Relaxed structures: InAs/InP0.5625Sb0.4375 on GaSb(001)

Each layer is strained to the substrate's lattice, and an alloy is one quasirandom cell.

A superlattice of the two layers (As24In48P15Sb9), relaxed in r2SCAN:
96
Lattice="8.6394 0 0 0 8.6394 0 0 0 36.8164" pbc="T T T"
In 8.635 0.005 0.649
In 4.329 0.122 0.738
In 0.03 4.31 0.702
In 4.294 4.213 0.794
As 2.139 0.02 2.222
As 6.505 0.022 2.231
As 6.505 4.301 2.24
As 2.137 4.299 2.292
In 6.48 6.482 3.745
In 2.133 2.142 3.802
In 6.511 2.161 3.787
In 2.162 6.496 3.758
As 4.325 2.155 5.288
As 8.638 2.156 5.342
As 4.324 6.485 5.283
As 8.637 6.485 5.285
In 4.323 0 6.821
In 0.002 4.335 6.832
In 4.321 4.321 6.814
In -0.001 8.626 6.839
As 2.166 4.323 8.353
As 6.477 4.323 8.353
As 2.165 8.636 8.354
As 6.477 8.636 8.352
In 2.162 2.159 9.881
In 6.48 2.156 9.876
In 2.162 6.48 9.885
In 6.48 6.483 9.88
As 4.324 2.153 11.408
As 8.637 2.153 11.407
As 4.324 6.487 11.402
As 8.637 6.486 11.409
In 4.337 4.326 12.915
In 8.623 4.319 12.924
In 4.318 8.634 12.943
In 0.004 0 12.951
As 2.165 4.327 14.407
As 6.474 4.327 14.469
As 2.166 8.632 14.484
As 6.476 8.631 14.476
In 2.187 2.199 15.953
In 6.457 2.16 15.988
In 2.157 6.438 15.981
In 6.48 6.479 16.019
As 0.018 2.199 17.452
As 4.305 2.189 17.532
As 0.016 6.446 17.53
As 4.301 6.441 17.531
In 0.111 0.039 18.94
In 4.191 8.632 18.996
In 4.333 4.318 19.124
In 8.632 4.282 19.076
P 2.129 0.026 20.505
P 2.142 4.298 20.506
Sb 6.495 0.012 20.561
P 6.506 4.284 20.577
In 2.073 6.477 21.886
In 2.147 2.17 21.982
In 6.625 6.341 22.099
In 6.478 2.27 22.19
P 0.068 2.179 23.517
P 4.238 2.19 23.52
P 0.103 6.457 23.529
Sb 4.273 6.469 23.595
In 0.118 0.007 24.945
In 0.136 4.31 24.973
In 4.179 0.18 25.112
In 4.16 4.158 25.143
P 2.096 0.055 26.608
Sb 6.521 0.07 26.632
P 2.092 4.266 26.615
Sb 6.519 4.261 26.639
In 2.136 6.465 27.965
In 2.034 2.179 28.135
In 6.453 6.49 28.282
In 6.665 2.16 28.459
P 0.129 2.199 29.871
Sb 4.256 2.178 29.865
Sb 4.195 6.438 29.871
Sb 0.082 6.459 29.858
In 0.167 0.155 31.384
In 0.05 4.182 31.509
In 4.12 8.633 31.559
In 4.295 4.3 31.674
Sb 6.52 0.032 32.977
P 6.542 4.246 32.998
P 2.08 0.052 33.083
P 2.113 4.271 33.068
In 2.003 6.473 34.422
In 6.665 6.333 34.48
In 2.144 2.173 34.588
In 6.483 2.263 34.648
P 4.302 2.193 36.045
Sb 4.319 6.461 35.978
P 0.01 2.184 36.06
P 0.028 6.449 36.056
